Relaxed structures from a DFT study of these cases:
- a 2-atom Ti cluster on bare TaC(100)
- a single Ti adatom on bare TaC(100)
- a 3-atom Ti cluster on bare TaC(100)
- a 4-atom Ti cluster on bare TaC(100)
- a 5-atom Ti cluster on bare TaC(100)
- a 6-atom Ti cluster on bare TaC(100)

They can include metastable forms and reference structures, such as a clean host or a free molecule. Learned potentials proposed many of the starting structures, and made any amorphous part.

A slab (C52Ta52Ti6, net moment 2.2 μB), relaxed in RPBE with the first 52 atoms held:
110
Lattice="11.3545 0 0 0 11.3545 0 0 0 25.2" pbc="T T F"
C 0 0 2
Ta 2.184 0.437 2
C 4.367 0.873 2
Ta 6.551 1.31 2
C 8.734 1.747 2
Ta 10.918 2.184 2
C 1.747 2.62 2
Ta 3.93 3.057 2
C 6.114 3.494 2
Ta 8.298 3.93 2
C 10.481 4.367 2
Ta 1.31 4.804 2
C 3.494 5.24 2
Ta 5.677 5.677 2
C 7.861 6.114 2
Ta 10.044 6.551 2
C 0.873 6.987 2
Ta 3.057 7.424 2
C 5.24 7.861 2
Ta 7.424 8.298 2
C 9.608 8.734 2
Ta 0.437 9.171 2
C 2.62 9.608 2
Ta 4.804 10.044 2
C 6.987 10.481 2
Ta 9.171 10.918 2
Ta 0 0 4.227
C 2.184 0.437 4.227
Ta 4.367 0.873 4.227
C 6.551 1.31 4.227
Ta 8.734 1.747 4.227
C 10.918 2.184 4.227
Ta 1.747 2.62 4.227
C 3.93 3.057 4.227
Ta 6.114 3.494 4.227
C 8.298 3.93 4.227
Ta 10.481 4.367 4.227
C 1.31 4.804 4.227
Ta 3.494 5.24 4.227
C 5.677 5.677 4.227
Ta 7.861 6.114 4.227
C 10.044 6.551 4.227
Ta 0.873 6.987 4.227
C 3.057 7.424 4.227
Ta 5.24 7.861 4.227
C 7.424 8.298 4.227
Ta 9.608 8.734 4.227
C 0.437 9.171 4.227
Ta 2.62 9.608 4.227
C 4.804 10.044 4.227
Ta 6.987 10.481 4.227
C 9.171 10.918 4.227
Ta 2.183 0.427 6.422
Ta 6.554 1.299 6.402
Ta 10.923 2.195 6.418
Ta 3.914 3.073 6.419
Ta 8.309 3.951 6.426
Ta 5.669 5.697 6.437
Ta 4.803 10.019 6.436
Ta 9.179 10.899 6.433
C 0.004 0.003 6.513
C 4.371 0.871 6.497
C 8.735 1.745 6.493
C 1.746 2.621 6.521
C 6.109 3.494 6.494
C 10.475 4.366 6.509
C 3.494 5.238 6.505
C 7.863 6.11 6.504
Ta 10.054 6.562 6.547
C 0.872 6.989 6.507
C 5.241 7.858 6.532
C 9.615 8.736 6.482
Ta 0.452 9.148 6.55
C 2.63 9.611 6.507
C 6.99 10.484 6.516
Ta 1.3 4.83 6.556
Ta 3.044 7.419 6.557
Ta 7.444 8.284 6.558
Ta 11.341 0.05 8.634
Ta 4.378 0.885 8.59
Ta 8.723 1.738 8.587
Ta 1.764 2.581 8.641
Ta 6.117 3.468 8.584
Ta 6.974 10.533 8.637
Ta 10.441 4.29 8.678
C 1.3 4.8 8.748
Ta 3.55 5.183 8.685
Ta 7.81 6.051 8.684
C 10.038 6.547 8.719
Ta 5.257 7.872 8.69
Ta 9.588 8.805 8.684
Ta 2.66 9.683 8.688
C 2.197 0.449 8.813
C 6.55 1.312 8.784
C 10.909 2.177 8.809
C 3.939 3.042 8.791
C 8.282 3.916 8.804
C 5.672 5.651 8.8
Ta 0.868 6.993 8.805
C 3.065 7.424 8.75
C 7.428 8.295 8.777
C 0.441 9.185 8.755
C 4.812 10.065 8.799
C 9.174 10.95 8.795
Ti 9.933 6.545 10.748
Ti 1.328 4.821 10.774
Ti 3.083 7.44 10.775
Ti 7.784 8.25 10.78
Ti 0.466 9.182 10.796
Ti 0.844 7.022 11.829

A slab (C52Ta52Ti6, net moment 1.4 μB), relaxed in PBEsol with the first 52 atoms held:
110
Lattice="11.3545 0 0 0 11.3545 0 0 0 25.2" pbc="T T F"
C 0 0 2
Ta 2.184 0.437 2
C 4.367 0.873 2
Ta 6.551 1.31 2
C 8.734 1.747 2
Ta 10.918 2.184 2
C 1.747 2.62 2
Ta 3.93 3.057 2
C 6.114 3.494 2
Ta 8.298 3.93 2
C 10.481 4.367 2
Ta 1.31 4.804 2
C 3.494 5.24 2
Ta 5.677 5.677 2
C 7.861 6.114 2
Ta 10.044 6.551 2
C 0.873 6.987 2
Ta 3.057 7.424 2
C 5.24 7.861 2
Ta 7.424 8.298 2
C 9.608 8.734 2
Ta 0.437 9.171 2
C 2.62 9.608 2
Ta 4.804 10.044 2
C 6.987 10.481 2
Ta 9.171 10.918 2
Ta 0 0 4.227
C 2.184 0.437 4.227
Ta 4.367 0.873 4.227
C 6.551 1.31 4.227
Ta 8.734 1.747 4.227
C 10.918 2.184 4.227
Ta 1.747 2.62 4.227
C 3.93 3.057 4.227
Ta 6.114 3.494 4.227
C 8.298 3.93 4.227
Ta 10.481 4.367 4.227
C 1.31 4.804 4.227
Ta 3.494 5.24 4.227
C 5.677 5.677 4.227
Ta 7.861 6.114 4.227
C 10.044 6.551 4.227
Ta 0.873 6.987 4.227
C 3.057 7.424 4.227
Ta 5.24 7.861 4.227
C 7.424 8.298 4.227
Ta 9.608 8.734 4.227
C 0.437 9.171 4.227
Ta 2.62 9.608 4.227
C 4.804 10.044 4.227
Ta 6.987 10.481 4.227
C 9.171 10.918 4.227
Ta 2.182 0.43 6.387
Ta 6.554 1.297 6.369
Ta 10.921 2.193 6.379
Ta 3.917 3.073 6.384
Ta 8.309 3.948 6.386
Ta 5.667 5.695 6.398
C 9.616 8.737 6.428
Ta 4.805 10.023 6.396
Ta 9.178 10.903 6.402
C 0.004 0.003 6.464
C 4.37 0.871 6.453
C 8.734 1.746 6.45
C 1.745 2.62 6.471
C 6.11 3.494 6.452
C 10.475 4.366 6.46
Ta 1.302 4.829 6.488
C 3.494 5.238 6.456
C 7.859 6.109 6.458
Ta 10.049 6.563 6.481
C 0.869 6.988 6.45
Ta 3.042 7.418 6.485
C 5.241 7.858 6.485
Ta 7.447 8.287 6.499
Ta 0.452 9.148 6.474
C 2.631 9.613 6.46
C 6.991 10.483 6.468
Ta 4.377 0.886 8.515
Ta 8.725 1.734 8.515
Ta 6.118 3.469 8.511
Ta 11.341 0.045 8.554
Ta 1.761 2.581 8.553
Ta 10.442 4.289 8.588
Ta 3.55 5.184 8.596
Ta 7.81 6.053 8.595
C 10.04 6.545 8.624
Ta 5.254 7.87 8.594
Ta 9.588 8.799 8.585
C 0.442 9.182 8.65
Ta 2.662 9.684 8.592
Ta 6.972 10.528 8.556
C 2.196 0.447 8.719
C 6.55 1.309 8.695
C 10.911 2.179 8.719
C 3.936 3.045 8.704
C 8.284 3.918 8.713
C 1.298 4.806 8.66
C 5.671 5.654 8.716
Ta 0.863 7.003 8.689
C 3.061 7.426 8.655
C 7.428 8.292 8.695
C 4.81 10.061 8.713
C 9.174 10.945 8.714
Ti 1.302 4.884 10.648
Ti 9.954 6.535 10.614
Ti 3.039 7.418 10.644
Ti 7.871 8.284 10.645
Ti 0.427 9.174 10.657
Ti 0.819 7.12 11.584
